Relaxed point defects in Ga2LiPN4 (I-4)

Each is one defect in a periodic cell, named by the atoms that it adds and removes. Nearby atoms may have rearranged, and its site needn't be the most stable one. Unless it was free, the lattice is the bulk crystal's, which may come from another functional.

Zn in place of one Ga atom (Ga19Li10N40P10Zn, charge -1), relaxed in r2SCAN:
80
Lattice="-8.5879 4.2939 0 -4.2939 -8.5879 0 4.2939 0 8.7994" pbc="T T T"
Li -6.43 -6.441 0.014
Ga -8.588 -4.296 0.002
Ga -4.288 -4.303 0.023
Li -10.746 -2.147 0.017
Li -2.147 -2.145 0
Ga -8.59 0.008 0.002
Ga -0.004 0.007 0.02
N -7.417 -5.208 1.218
N -3.071 -5.167 1.187
N -9.757 -3.383 1.218
N -5.485 -3.377 1.219
N -1.147 -3.351 1.225
N -7.414 -0.912 1.216
N -3.146 -0.946 1.224
N -5.467 0.908 1.215
N -1.223 0.869 1.186
N -7.396 3.374 1.22
Zn -4.294 -6.442 2.198
P -10.722 -4.299 2.215
P -6.454 -4.291 2.215
P -2.143 -4.283 2.18
Ga -4.307 -2.164 2.201
Ga -8.604 -2.136 2.194
P -6.44 -0.001 2.197
P -2.15 -0.015 2.179
Ga -4.277 2.133 2.193
Ga -8.575 2.163 2.202
N -3.017 -7.665 3.207
N -1.228 -5.25 3.175
N -5.569 -5.217 3.207
N -7.385 -3.296 3.171
N -3.06 -3.32 3.176
N -5.531 -0.973 3.18
N -1.233 -0.977 3.177
N -7.349 0.972 3.18
N -3.062 0.954 3.175
N -5.496 3.293 3.17
Ga -6.429 -6.436 4.372
Ga -2.155 -6.448 4.375
Li -8.59 -4.292 4.395
Li -4.295 -4.303 4.381
Ga -6.451 -2.15 4.396
Ga -2.147 -2.149 4.391
Li -8.587 0.001 4.396
Li -4.295 0 4.395
Li 0.002 0.013 4.378
Ga -6.43 2.149 4.396
N -0.972 -7.35 5.623
N -7.615 -5.535 5.618
N -3.317 -5.53 5.62
N -5.269 -3.062 5.62
N -0.974 -3.065 5.617
N -7.615 -1.232 5.626
N -3.32 -1.234 5.619
N 0.975 -1.235 5.619
N -5.267 1.224 5.624
N -0.974 1.232 5.616
P -4.294 -6.442 6.593
P -0.001 -6.442 6.604
Ga -6.446 -4.299 6.596
Ga -2.144 -4.3 6.598
P -4.294 -2.148 6.597
P 0 -2.15 6.595
Ga -6.444 -0.002 6.605
Ga -2.146 0.002 6.591
Ga 2.151 0.003 6.597
P -4.292 2.146 6.597
N -5.207 -5.469 7.573
N -0.911 -5.466 7.58
N -7.673 -3.123 7.577
N -3.379 -3.122 7.572
N 0.91 -3.119 7.574
N -5.205 -1.176 7.578
N -0.918 -1.175 7.569
N -3.375 1.172 7.573
N 0.911 1.172 7.574
N -5.204 3.118 7.572
Li -2.15 -2.146 8.796
Ga 0.004 -0.011 8.798
Li -2.145 2.148 8.797

Zn in place of one Ga atom (Ga19Li10N40P10Zn, charge +1, atomic moments summing to 1.6 μB), loosely relaxed in r2SCAN:
80
Lattice="-8.5879 4.2939 0 -4.2939 -8.5879 0 4.2939 0 8.7994" pbc="T T T"
Ga -8.587 -4.3 0.001
Li -10.758 -2.173 0.011
Li -6.442 -2.145 0.003
Li -2.123 -2.117 0.006
Ga -4.294 0.005 -0.001
N -7.406 -5.219 1.22
N -3.116 -5.213 1.218
N -9.76 -3.386 1.23
N -5.465 -3.383 1.216
N -1.177 -3.375 1.217
N -7.416 -0.913 1.217
N -3.122 -0.912 1.228
N -5.475 0.924 1.218
N -5.469 -7.672 1.293
N -7.417 3.377 1.296
Ga -4.279 -6.434 2.216
P -10.726 -4.278 2.229
P -6.435 -4.294 2.196
P -2.147 -4.292 2.194
Ga -4.295 -2.152 2.195
Ga -0.017 -2.155 2.219
Ga -8.586 -2.143 2.196
P -6.444 -0.002 2.195
P -2.157 -0.019 2.227
Ga -4.294 2.146 2.192
N -3.058 -7.608 3.195
N -5.524 -5.261 3.178
N -1.229 -5.261 3.17
N -7.356 -3.323 3.168
N -3.063 -3.324 3.174
N -5.521 -0.971 3.167
N -1.24 -0.981 3.198
N -7.355 0.966 3.175
N -3.067 0.979 3.181
N -5.52 3.313 3.182
Ga -6.428 -6.442 4.397
Ga -2.147 -6.419 4.398
Li -8.581 -4.287 4.399
Li -4.293 -4.291 4.399
Li -0.003 -4.287 4.393
Ga -2.157 -2.16 4.41
Ga -6.433 -2.149 4.385
Li -4.297 -0.011 4.401
Li -0.003 0.002 4.408
Ga -6.449 2.139 4.397
N -0.977 -7.347 5.604
N -7.611 -5.532 5.604
N -3.322 -5.522 5.626
N -5.263 -3.059 5.614
N -0.973 -3.066 5.628
N -7.607 -1.226 5.605
N -3.323 -1.233 5.629
N 0.967 -1.237 5.615
N -5.272 1.221 5.611
N -0.973 1.232 5.627
P -4.294 -6.439 6.601
Ga -6.434 -4.306 6.578
Ga -2.15 -4.291 6.605
P -4.295 -2.152 6.599
P -8.595 -2.135 6.569
P -0.002 -2.145 6.598
Ga -6.443 -0.003 6.599
Ga -2.144 -0.004 6.601
Ga 2.139 0.014 6.577
P -4.284 2.136 6.57
N -7.665 -3.115 7.507
N -5.216 3.118 7.505
N -5.214 -5.471 7.578
N -0.905 -5.465 7.566
N -3.384 -3.12 7.58
N 0.926 -3.113 7.574
N -5.22 -1.183 7.576
N -0.91 -1.173 7.578
N -3.386 1.172 7.567
N 0.919 1.178 7.576
Li -2.118 -6.463 8.797
Zn -8.584 -4.293 8.795
Ga 0.008 -4.292 8.799
Ga -4.301 -0.002 8.798
Li -2.178 2.173 8.796

Zn in place of one Ga atom (Ga19Li10N40P10Zn, charge +3, atomic moments summing to 1.5 μB), loosely relaxed in r2SCAN:
80
Lattice="-8.5879 4.2939 0 -4.2939 -8.5879 0 4.2939 0 8.7994" pbc="T T T"
Ga -8.601 -4.309 0.025
Li -6.469 -2.141 0
Ga -8.584 0.012 0.019
Li -6.431 2.096 0.032
N -4.257 -7.282 0.071
Li -10.66 -2.085 0.087
Zn -8.612 3.649 0.09
N -7.42 -5.28 1.208
N -3.041 -5.069 1.169
N -9.776 -3.399 1.249
N -5.5 -3.418 1.188
N -7.423 -0.926 1.242
N -3.119 -0.917 1.226
N -1.122 -3.304 1.259
N -5.467 0.888 1.26
N -7.381 3.266 1.392
Ga -4.07 -6.299 2.155
P -10.726 -4.3 2.249
P -6.457 -4.343 2.165
P -2.095 -4.227 2.205
Ga -4.387 -2.254 2.223
Ga -8.584 -2.161 2.213
P -6.443 -0.036 2.226
Ga -4.365 2.177 2.195
Ga -8.551 2.071 2.334
P -2.439 -0.247 2.484
N -5.498 -5.367 3.076
N -3.099 -7.596 3.162
N -1.242 -5.252 3.179
N -7.337 -3.378 3.174
N -3.073 -3.307 3.189
N -5.514 -1.022 3.185
N -1.262 -0.978 3.238
N -7.323 0.914 3.249
N -3.077 1.007 3.18
N -5.514 3.349 3.241
Ga -6.388 -6.426 4.419
Ga -2.187 -6.399 4.405
Li -8.582 -4.272 4.429
Li -4.339 -4.305 4.408
Li -0.014 -4.291 4.415
Ga -6.465 -2.18 4.405
Li -4.359 -0.052 4.44
Li -0.016 0.034 4.421
Ga -6.434 2.143 4.425
Ga -2.207 -2.216 4.494
N -0.993 -7.32 5.632
N -7.612 -5.514 5.622
N -3.364 -5.514 5.636
N -0.984 -3.067 5.63
N -7.612 -1.22 5.624
N -3.369 -1.245 5.644
N 0.948 -1.218 5.59
N -5.243 1.193 5.574
N -0.984 1.221 5.647
N -5.347 -3.073 5.692
P -0.116 -6.284 6.522
P -4.303 -6.456 6.622
Ga -6.422 -4.374 6.624
Ga -2.234 -4.227 6.601
P -4.346 -2.135 6.646
P -0.008 -2.126 6.584
Ga -6.435 0.032 6.6
Ga -2.171 -0.01 6.616
Ga 2.119 -0.001 6.582
P -4.313 2.113 6.559
N -0.981 -5.353 7.527
N 0.918 -3.092 7.548
N -5.299 3.05 7.465
N -5.218 -5.501 7.627
N -3.433 -3.102 7.613
N -0.93 -1.18 7.581
N -5.248 -1.149 7.604
N -3.394 1.184 7.578
N 0.923 1.163 7.598
N -7.834 -2.934 7.735
Li -2.123 -6.409 8.715
Ga 0.001 -4.23 8.752
Li 2.121 -2.181 8.781
Ga -0.05 0.012 8.788

Zn in place of one Ga atom (Ga19Li10N40P10Zn, atomic moments summing to 0.8 μB), loosely relaxed in r2SCAN:
80
Lattice="-8.5879 4.2939 0 -4.2939 -8.5879 0 4.2939 0 8.7994" pbc="T T T"
Ga -4.3 -8.582 0.003
Li -6.431 -6.44 0.004
Ga -4.29 -4.298 0.004
Li -10.75 -2.146 0.007
N -7.424 -5.204 1.222
N -3.085 -5.161 1.197
N -9.756 -3.385 1.223
N -5.482 -3.38 1.222
N -1.149 -3.353 1.226
N -7.418 -0.91 1.217
N -3.148 -0.939 1.226
N -5.467 0.907 1.216
N -1.214 0.866 1.195
N -7.403 3.382 1.224
Zn -4.298 -6.439 2.194
P -10.721 -4.3 2.213
P -6.459 -4.287 2.208
P -2.143 -4.277 2.18
Ga -4.31 -2.157 2.2
Ga -8.6 -2.134 2.192
P -6.443 -0.001 2.194
P -2.154 -0.016 2.18
Ga -4.285 2.132 2.191
Ga -8.574 2.159 2.201
N -3.017 -7.651 3.196
N -1.236 -5.255 3.169
N -5.575 -5.227 3.195
N -7.38 -3.296 3.169
N -3.061 -3.315 3.171
N -5.535 -0.974 3.176
N -1.237 -0.978 3.172
N -7.349 0.974 3.176
N -3.06 0.962 3.17
N -5.502 3.295 3.168
Ga -6.435 -6.436 4.391
Ga -2.154 -6.446 4.392
Li -8.591 -4.292 4.407
Li -4.295 -4.304 4.396
Li -0.002 -4.292 4.406
Ga -6.451 -2.146 4.407
Ga -2.149 -2.146 4.406
Li -4.298 0.001 4.406
Li -0.002 0.016 4.392
Ga -6.435 2.148 4.406
N -0.973 -7.353 5.624
N -7.619 -5.531 5.62
N -3.322 -5.528 5.62
N -5.269 -3.063 5.619
N -0.975 -3.065 5.617
N -7.618 -1.228 5.624
N -3.326 -1.232 5.62
N 0.97 -1.231 5.617
N -5.268 1.225 5.622
N -0.974 1.232 5.619
P -4.297 -6.44 6.596
P -0.003 -6.44 6.602
Ga -6.448 -4.296 6.596
Ga -2.146 -4.299 6.597
P -4.298 -2.147 6.598
P -0.003 -2.147 6.594
Ga -6.445 0 6.604
Ga -2.149 0.003 6.594
Ga 2.148 0.002 6.598
P -4.296 2.146 6.597
N -5.213 -5.469 7.574
N -0.915 -5.467 7.579
N -7.674 -3.119 7.576
N -3.379 -3.119 7.571
N 0.91 -3.115 7.571
N -5.21 -1.177 7.578
N -0.92 -1.175 7.569
N -3.377 1.176 7.573
N 0.912 1.175 7.575
N -5.208 3.117 7.572
Ga -4.296 -4.294 8.785
Li -2.151 -2.144 8.789
Li 2.145 -2.144 8.792
Ga -4.297 0.007 8.791
Ga 0 -0.008 8.788
Li -2.148 2.148 8.792

Zn in place of one Ga atom (Ga19Li10N40P10Zn, charge +2, atomic moments summing to 0.8 μB), loosely relaxed in r2SCAN:
80
Lattice="-8.5879 4.2939 0 -4.2939 -8.5879 0 4.2939 0 8.7994" pbc="T T T"
Ga -8.64 -4.285 0.026
Li -6.446 -2.141 0.001
Ga -4.261 -0.007 0.007
N -7.409 -5.22 1.193
N -3.095 -5.216 1.217
N -9.849 -3.376 1.244
N -5.457 -3.385 1.191
N -1.195 -3.369 1.207
N -7.427 -0.912 1.189
N -3.037 -0.915 1.222
N -5.476 0.929 1.184
N -0.618 0.51 1.51
N -7.972 3.78 1.513
Ga -4.296 2.146 2.149
P -6.434 -4.29 2.167
P -2.146 -4.289 2.195
Ga -4.284 -2.16 2.177
Ga -8.594 -2.132 2.19
P -6.448 -0.005 2.159
Ga -4.194 -6.373 2.297
P -10.807 -4.152 2.326
Ga -0.104 -2.213 2.299
P -2.08 -0.146 2.313
N -5.52 -5.269 3.144
N -7.358 -3.325 3.141
N -5.512 -0.964 3.126
N -7.363 0.972 3.13
N -2.957 0.993 3.083
N -5.63 3.297 3.092
N -1.205 -5.226 3.172
N -3.086 -3.348 3.172
N -1.286 -1.092 3.348
N -3.022 -7.497 3.356
Li -8.613 -4.29 4.345
Li -4.252 -0.026 4.34
Ga -6.404 -6.448 4.376
Li -4.305 -4.297 4.396
Li 0.006 -4.265 4.391
Ga -6.426 -2.138 4.352
Li -0.018 0.001 4.442
Ga -6.473 2.125 4.369
Ga -2.09 -6.31 4.475
Ga -2.221 -2.257 4.491
N -5.261 1.191 5.529
N -0.955 -7.337 5.605
N -7.617 -5.543 5.554
N -5.252 -3.049 5.588
N 0.945 -1.26 5.591
N -7.603 -1.202 5.563
N -0.97 1.243 5.639
N -3.325 -5.482 5.677
N -0.991 -3.106 5.68
N -3.331 -1.235 5.656
Ga -6.416 -4.309 6.517
P -8.556 -2.121 6.544
Ga 2.112 0.012 6.514
P -4.303 2.114 6.504
P -4.296 -6.43 6.616
P -0.003 -2.159 6.603
P -4.317 -2.145 6.61
Ga -6.436 0.004 6.56
Ga -2.138 -0.008 6.607
Ga -2.16 -4.29 6.689
N -7.587 -3.08 7.447
N -5.274 3.069 7.413
N -3.408 1.179 7.54
N -5.239 -5.467 7.587
N -0.872 -5.487 7.582
N -3.425 -3.109 7.615
N 0.943 -3.122 7.562
N -5.245 -1.168 7.567
N -0.894 -1.175 7.587
N 0.933 1.175 7.575
Zn -8.593 -4.302 8.488
Li -2.117 -6.44 8.764
Ga 0.038 -4.296 8.797
Li -6.475 -2.156 8.794
Li 2.188 -2.131 8.774
Ga -4.319 0.005 8.784
Li -2.191 2.138 8.752
